Relaxed point defects in Ta4BTe8 (Pbam)

Each is one defect in a periodic cell, named by the atoms that it adds and removes. Nearby atoms may have rearranged, and its site needn't be the most stable one. Unless it was free, the lattice is the bulk crystal's, which may come from another functional.

One interstitial H atom (B6HTa24Te48), relaxed in r2SCAN+rVV10 with the lattice free:
79
Lattice="0 -0.0004 10.832 11.2184 -0.0057 10.8317 -0.0074 16.8683 21.6634" pbc="T T T"
Ta 1.819 1.249 3.603
Te 1.036 3.19 5.411
Ta 1.822 1.242 7.211
Te 7.761 0.112 9.024
Te 1.039 3.189 9.014
Ta 1.826 1.248 10.822
Te 4.274 2.894 10.826
Te 3.319 5.521 10.823
Te 7.76 0.119 12.619
Ta 10.377 1.196 12.622
Te 1.04 3.197 12.628
Te 4.275 2.893 14.427
Te 8.916 2.87 14.446
Te 3.321 5.516 14.433
Te 7.759 0.092 16.242
Ta 10.374 1.185 16.245
Te 6.632 5.227 16.242
Ta 4.769 7.231 16.239
Te 2.152 8.303 16.232
Te 1.333 11.331 17.943
Te 4.271 2.896 18.049
Te 8.911 2.885 18.045
Te 3.311 5.521 18.043
Te 9.867 5.528 18.045
Ta 7.431 7.18 18.043
B 5.607 8.432 18.042
Ta 3.788 9.683 18.032
Ta 10.377 1.186 19.849
Te 6.63 5.228 19.845
Ta 4.765 7.231 19.845
Te 2.151 8.319 19.846
Te 9.067 8.574 19.842
Ta 6.446 9.628 19.846
Te 4.555 11.622 19.85
Te 9.884 5.547 21.53
Te 8.917 2.875 21.642
Ta 7.435 7.18 21.642
B 5.608 8.428 21.654
Ta 3.788 9.673 21.663
Te 1.332 11.329 21.729
Te 2.294 13.949 21.66
Te 6.667 5.23 23.46
H 10.041 5.469 23.458
Ta 4.779 7.225 23.463
Te 2.159 8.299 23.469
Te 9.079 8.545 23.459
Ta 6.459 9.619 23.463
Te 4.581 11.621 23.463
Ta 0.841 15.667 23.454
Te 6.937 13.966 25.16
Ta 7.438 7.181 25.278
B 5.614 8.427 25.267
Ta 3.796 9.68 25.269
Te 1.343 11.332 25.289
Te 7.901 11.342 25.259
Te 2.295 13.961 25.266
B -0.007 16.863 25.263
Te 9.884 5.54 25.388
Te 9.071 8.576 27.078
Ta 6.454 9.632 27.07
Te 4.588 11.635 27.066
Ta 0.832 15.663 27.071
Te 3.451 16.744 27.068
Te 7.893 11.346 28.883
Te 2.289 13.952 28.868
B -0.005 16.857 28.879
Te 6.935 13.971 28.992
Te 10.192 13.651 30.687
Ta 0.841 15.66 30.687
Te 3.455 16.742 30.681
Te 7.903 11.329 32.484
Te 6.949 13.966 32.476
Ta 9.4 15.602 32.485
B 0 16.865 32.486
Te 10.186 13.659 34.288
Te 3.455 16.748 34.294
Ta 9.393 15.608 36.086
Te 10.158 13.661 37.9
Ta 9.394 15.6 39.719

One interstitial Cl atom (B6ClTa24Te48), relaxed in r2SCAN+rVV10 with the lattice free:
79
Lattice="0.0033 0.0002 10.8122 11.5159 -0.0274 10.8156 -0.032 16.9526 21.6248" pbc="T T T"
Ta 1.719 1.363 3.645
Te 3.421 0.022 5.421
Te 0.857 3.282 5.427
Ta 1.712 1.346 7.198
Te 3.423 0.071 8.977
Te 0.891 3.271 9.006
Te 4.2 2.998 10.633
B 0.006 0.025 10.821
Ta 1.761 1.355 10.81
Te 3.326 5.636 10.815
Te 8.081 -0.02 12.616
Ta 10.64 1.159 12.647
Te 0.925 3.287 12.623
Te 3.425 0.111 12.655
B 11.504 -0.028 14.428
Te 9.054 2.785 14.439
Te 3.308 5.656 14.441
Te 4.169 3.014 14.617
Ta 10.602 1.129 16.233
Te 6.646 5.208 16.24
Ta 4.86 7.306 16.23
Te 2.3 8.529 16.233
Te 9.036 2.766 18.03
Te 4.155 3.017 18.014
Te 9.916 5.418 18.035
Te 3.291 5.677 18.026
Ta 7.504 7.13 18.032
B 5.748 8.474 18.037
Ta 3.994 9.809 18.05
Te 1.555 11.485 18.218
Ta 10.627 1.145 19.82
Te 6.651 5.19 19.814
Ta 4.868 7.29 19.833
Te 9.227 8.38 19.822
Te 2.302 8.481 19.845
Ta 6.671 9.609 19.852
Te 4.873 11.708 19.866
Te 9.946 5.422 21.483
Te 9.079 2.786 21.632
Ta 7.521 7.085 21.625
B 5.776 8.434 21.636
Ta 4.013 9.773 21.639
Te 1.549 11.46 21.639
Te 2.404 14.127 21.639
Te 6.674 5.172 23.443
Ta 4.883 7.277 23.442
Te 9.227 8.346 23.439
Te 2.313 8.464 23.433
Ta 6.675 9.6 23.423
Te 4.88 11.704 23.413
Ta 0.865 15.804 23.43
Te 7.295 13.901 25.006
Te 1.565 11.488 25.065
Ta 7.512 7.113 25.247
B 5.757 8.46 25.234
Ta 4 9.799 25.221
Te 8.194 11.269 25.221
Te 2.415 14.142 25.224
Te 9.934 5.422 25.374
Te 9.198 8.445 27.044
Ta 6.629 9.638 27.033
Te 4.825 11.732 27.041
Ta 0.833 15.778 27.032
Te 8.187 11.273 28.859
Te 2.405 14.135 28.851
Te 7.289 13.901 29.096
Te 10.589 13.674 30.665
Ta 0.863 15.792 30.653
Te 8.037 16.915 30.665
Te 8.368 11.112 32.452
Te 7.386 13.764 32.456
Cl 5.476 15.617 32.467
Ta 9.729 15.615 32.454
Te 10.597 13.679 34.241
Ta 9.716 15.592 36.035
Te 10.541 13.657 37.854
Te 8.011 16.854 37.859
Ta 9.712 15.582 39.676
B 11.464 16.91 39.659

One interstitial Ni atom (B6NiTa24Te48), relaxed in r2SCAN+rVV10 with the lattice free:
79
Lattice="-0.0001 0.0004 10.8317 11.228 -0.0229 10.8311 -0.0327 16.8931 21.6643" pbc="T T T"
Ta 1.836 1.229 3.636
Te 1.01 3.182 5.418
Ta 1.81 1.231 7.217
Te 7.768 0.078 9.032
Te 1.012 3.183 9.016
Te 4.291 2.886 10.628
Ta 1.84 1.225 10.795
Te 3.314 5.515 10.812
Te 7.8 0.125 12.619
Ta 10.422 1.18 12.626
Te 1.186 3.187 12.631
Te 8.9 2.867 14.489
Te 3.318 5.508 14.451
Te 4.292 2.878 14.642
Te 7.765 0.065 16.239
Te 6.624 5.254 16.245
Ta 4.742 7.242 16.245
Te 2.12 8.301 16.231
Ta 10.38 1.151 16.261
Te 1.291 11.327 17.845
Te 4.254 2.9 18.046
Te 3.279 5.544 18.048
Te 9.857 5.513 18.045
Ta 7.408 7.202 18.05
B 5.579 8.447 18.044
Ta 3.755 9.694 18.029
Te 8.908 2.882 18.05
Ta 10.384 1.151 19.839
Ta 4.736 7.247 19.846
Te 2.116 8.338 19.85
Te 6.619 5.256 19.852
Te 9.031 8.595 19.852
Ta 6.403 9.643 19.851
Te 4.5 11.635 19.856
Te 8.9 2.87 21.605
Te 9.902 5.603 21.561
Ta 7.407 7.202 21.656
B 5.576 8.437 21.661
Ta 3.752 9.679 21.676
Te 2.266 13.966 21.672
B -0.025 16.884 21.66
Te 1.299 11.336 21.852
Ni 10.093 4.022 23.464
Te 6.645 5.238 23.464
Ta 4.752 7.224 23.47
Te 2.129 8.28 23.476
Te 9.061 8.557 23.462
Ta 6.429 9.627 23.47
Te 4.555 11.627 23.472
Ta 0.825 15.683 23.461
Te 6.919 13.976 25.143
Ta 7.414 7.2 25.27
B 5.588 8.432 25.27
Ta 3.766 9.679 25.267
Te 1.315 11.337 25.27
Te 7.879 11.348 25.258
Te 2.276 13.99 25.269
B -0.031 16.888 25.265
Te 9.903 5.599 25.369
Te 9.041 8.592 27.078
Ta 6.421 9.643 27.068
Te 4.555 11.643 27.06
Ta 0.806 15.68 27.077
Te 3.431 16.738 27.095
Te 7.857 11.359 28.887
Te 2.245 13.957 28.866
Te 6.9 13.973 28.971
Te 10.171 13.641 30.69
Ta 0.812 15.67 30.685
Te 3.432 16.73 30.665
Te 7.873 11.339 32.493
Te 6.926 13.971 32.529
Ta 9.39 15.598 32.491
Te 10.177 13.661 34.294
Te 3.442 16.783 34.298
Ta 9.379 15.611 36.085
Te 10.138 13.663 37.898
Ta 9.368 15.597 39.722
B 11.188 16.841 39.714

One interstitial O atom (B6OTa24Te48), relaxed in r2SCAN+rVV10 with the lattice free:
79
Lattice="0.0006 0.0001 10.8261 11.2622 -0.0206 10.8258 -0.0291 17.0383 21.6524" pbc="T T T"
B 0.029 0.005 3.619
Ta 1.811 1.301 3.611
Te 0.958 3.265 5.41
B 0.026 0.029 7.231
Ta 1.796 1.349 7.232
Te 7.843 0.038 9.047
Te 0.949 3.281 9.044
Te 4.149 3.06 10.526
B 0.028 0.012 10.84
Ta 1.808 1.312 10.846
Te 3.283 5.764 10.858
Ta 10.41 1.165 12.643
Te 5.924 3.024 12.643
Te 1 3.246 12.645
Te 8.899 2.833 14.444
Te 3.268 5.769 14.427
Te 4.143 3.06 14.753
Te 7.842 0.026 16.238
Ta 10.417 1.176 16.248
Te 6.597 5.33 16.166
Ta 4.769 7.375 16.247
Te 2.183 8.528 16.268
Te 9.842 5.509 17.886
Te 8.912 2.872 18.046
Ta 7.413 7.231 18.041
Te 4.197 3.056 18.055
Te 3.266 5.715 18.057
B 5.65 8.547 18.055
Ta 3.867 9.862 18.06
Te 1.438 11.544 18.074
Te 2.192 8.514 19.847
Ta 6.51 9.737 19.849
Ta 10.42 1.187 19.864
Te 6.641 5.327 19.933
Ta 4.785 7.367 19.862
Te 9.058 8.517 19.894
Te 4.691 11.796 19.853
Te 1.417 11.552 21.497
Te 2.369 14.183 21.647
Te 8.9 2.849 21.68
B 5.635 8.601 21.662
Ta 3.842 9.868 21.658
Ta 7.355 7.243 21.798
Te 9.73 5.526 22.011
O 6.659 6.318 23.483
Ta 4.874 7.414 23.474
Te 2.185 8.529 23.468
Te 9.082 8.686 23.476
Ta 6.484 9.823 23.468
Te 4.608 11.825 23.467
Ta 0.88 15.863 23.465
Te 9.754 5.527 25.099
Ta 7.349 7.259 25.162
Te 7.059 14.063 25.226
B 5.627 8.612 25.279
Ta 3.836 9.874 25.28
Te 7.994 11.444 25.286
Te 2.366 14.183 25.288
Te 1.411 11.556 25.424
Te 9.06 8.551 27.043
Ta 6.504 9.745 27.093
Te 4.68 11.8 27.089
Ta 0.869 15.875 27.09
Te 3.446 17.008 27.096
Te 8.031 11.408 28.885
Te 7.073 14.034 28.882
Te 2.375 14.194 28.885
Te 10.304 13.804 30.676
Ta 0.867 15.88 30.679
Te 3.445 17.012 30.671
Te 8.001 11.439 32.479
Te 7.061 14.06 32.541
Ta 9.5 15.715 32.487
Te 10.331 13.782 34.293
Te 3.456 17.012 34.291
Te 7.838 16.996 34.299
Ta 9.503 15.707 36.104
Te 10.306 13.8 37.918
Ta 9.478 15.748 39.709

One interstitial C atom (B6CTa24Te48), relaxed in r2SCAN+rVV10 with the lattice free:
79
Lattice="-0.0445 -0.0469 10.9214 11.2067 0.0105 10.8682 -0.0101 16.8212 21.7666" pbc="T T T"
Ta 1.805 1.209 3.659
Te 0.983 3.127 5.491
Ta 1.766 1.189 7.3
Te 7.746 0.03 9.04
Te 0.947 3.129 9.102
Te 4.206 2.877 10.662
Ta 1.765 1.182 10.897
Te 3.303 5.529 10.881
Te 7.747 0.071 12.676
Ta 10.368 1.16 12.672
Te 1.009 3.111 12.743
Te 8.894 2.825 14.509
Te 3.129 5.365 14.679
Te 4.201 2.802 14.807
Te 7.724 0.044 16.285
Ta 10.332 1.133 16.331
Ta 4.681 7.166 16.342
Te 2.099 8.297 16.332
Te 6.548 5.142 16.369
B 5.585 8.376 18.033
Te 1.361 11.309 18.018
Te 8.853 2.81 18.148
Te 9.812 5.437 18.089
Ta 7.403 7.119 18.099
Ta 3.809 9.687 18.078
Te 3.239 5.52 18.237
Te 4.175 2.827 18.269
Ta 6.562 9.725 19.523
Ta 4.777 7.269 19.897
Te 2.167 8.328 19.914
Te 9.064 8.424 19.942
Te 4.587 11.621 19.895
Ta 10.309 1.113 19.973
Te 6.585 5.216 19.961
B 5.961 8.884 21.364
Ta 3.855 9.579 21.743
Te 1.358 11.276 21.711
Te 8.847 2.811 21.787
Te 9.787 5.429 21.811
Ta 7.287 7.121 21.82
Te 2.296 13.894 21.758
C 5.253 7.914 22.227
Te 2.078 8.275 23.599
Te 8.977 8.372 23.641
Te 4.554 11.493 23.597
Ta 0.837 15.593 23.572
Te 6.543 5.077 23.65
Ta 6.379 9.458 23.708
Ta 4.6 7.012 23.934
Te 7.922 11.204 25.326
Te 6.971 13.894 25.293
Te 2.294 13.899 25.399
B -0.015 16.779 25.398
Te 9.783 5.399 25.526
Ta 7.325 7.005 25.475
B 5.541 8.311 25.513
Ta 3.728 9.58 25.455
Te 1.327 11.274 25.493
Te 9.035 8.398 27.212
Ta 6.456 9.53 27.191
Te 4.592 11.554 27.179
Ta 0.82 15.582 27.212
Te 3.427 16.676 27.259
Te 6.947 13.918 28.718
Te 8.036 11.36 28.838
Te 2.254 13.886 29.034
Te 10.133 13.596 30.798
Ta 0.779 15.546 30.871
Te 3.398 16.637 30.866
Ta 9.381 15.525 32.646
B 11.193 16.792 32.629
Te 7.804 11.152 32.654
Te 6.94 13.824 32.883
Te 10.196 13.578 34.443
Te 3.399 16.677 34.505
Ta 9.381 15.525 36.243
Te 10.171 13.59 38.053
Ta 9.343 15.505 39.882
B 11.154 16.754 39.912

One interstitial N atom (B6NTa24Te48), relaxed in r2SCAN+rVV10 with the lattice free:
79
Lattice="-0.0008 0.0019 10.7821 11.3527 -0.0082 10.7819 -0.0164 16.8144 21.5677" pbc="T T T"
Ta 1.793 1.196 3.439
Te 1.09 3.18 5.358
Ta 1.809 1.247 7.193
Te 7.876 0.103 8.978
Te 1.055 3.184 9.008
Te 3.368 5.489 10.791
Ta 1.78 1.198 10.909
Te 4.345 2.75 11.016
Te 7.885 0.079 12.568
N 2.54 0.192 12.562
Ta 10.438 1.212 12.564
Te 0.93 3.257 12.569
Te 4.368 2.694 14.008
B 11.308 -0.005 14.363
Te 9.01 2.901 14.399
Te 3.389 5.464 14.352
Te 2.197 8.289 16.143
Te 7.883 0.105 16.169
Ta 10.512 1.191 16.166
Te 6.664 5.182 16.171
Ta 4.803 7.193 16.153
Te 1.368 11.309 17.843
Te 9.024 2.883 17.963
Te 3.342 5.5 17.972
Te 9.947 5.513 17.962
Ta 7.461 7.139 17.964
B 5.641 8.398 17.961
Ta 3.83 9.659 17.953
Te 4.305 2.883 18.092
Te 9.114 8.527 19.747
Ta 10.501 1.186 19.766
Te 6.665 5.195 19.762
Ta 4.799 7.204 19.769
Te 2.193 8.313 19.778
Ta 6.489 9.596 19.759
Te 4.613 11.613 19.758
Te 9.945 5.522 21.409
Te 9 2.905 21.528
Ta 7.48 7.154 21.544
B 5.655 8.403 21.564
Ta 3.845 9.675 21.579
Te 2.348 13.974 21.575
Te 1.408 11.347 21.716
Te 6.729 5.209 23.356
Ta 4.809 7.199 23.365
Te 2.201 8.303 23.366
Te 9.129 8.499 23.357
Ta 6.512 9.591 23.364
Te 4.67 11.625 23.362
Ta 0.813 15.694 23.353
Ta 3.854 9.676 25.146
Te 1.419 11.352 25.107
Te 7.031 13.904 25.12
Ta 7.485 7.147 25.171
B 5.662 8.397 25.153
Te 7.991 11.294 25.153
Te 2.358 13.989 25.152
Te 9.949 5.52 25.308
Ta 6.498 9.595 26.948
Te 4.646 11.619 26.949
Ta 0.825 15.627 26.937
Te 3.427 16.742 26.888
Te 9.119 8.526 26.965
Te 7.968 11.303 28.75
Te 2.296 13.933 28.744
Te 7.039 13.922 28.793
Te 10.322 13.585 30.544
Ta 0.821 15.618 30.568
Te 3.421 16.715 30.62
Te 7.984 11.29 32.34
Te 7.03 13.902 32.33
Ta 9.498 15.528 32.338
B 11.286 16.804 32.346
Te 10.309 13.597 34.14
Te 4.691 16.73 34.137
Ta 9.5 15.538 35.938
Te 10.31 13.6 37.736
Ta 9.513 15.551 39.536
B 11.332 16.805 39.534
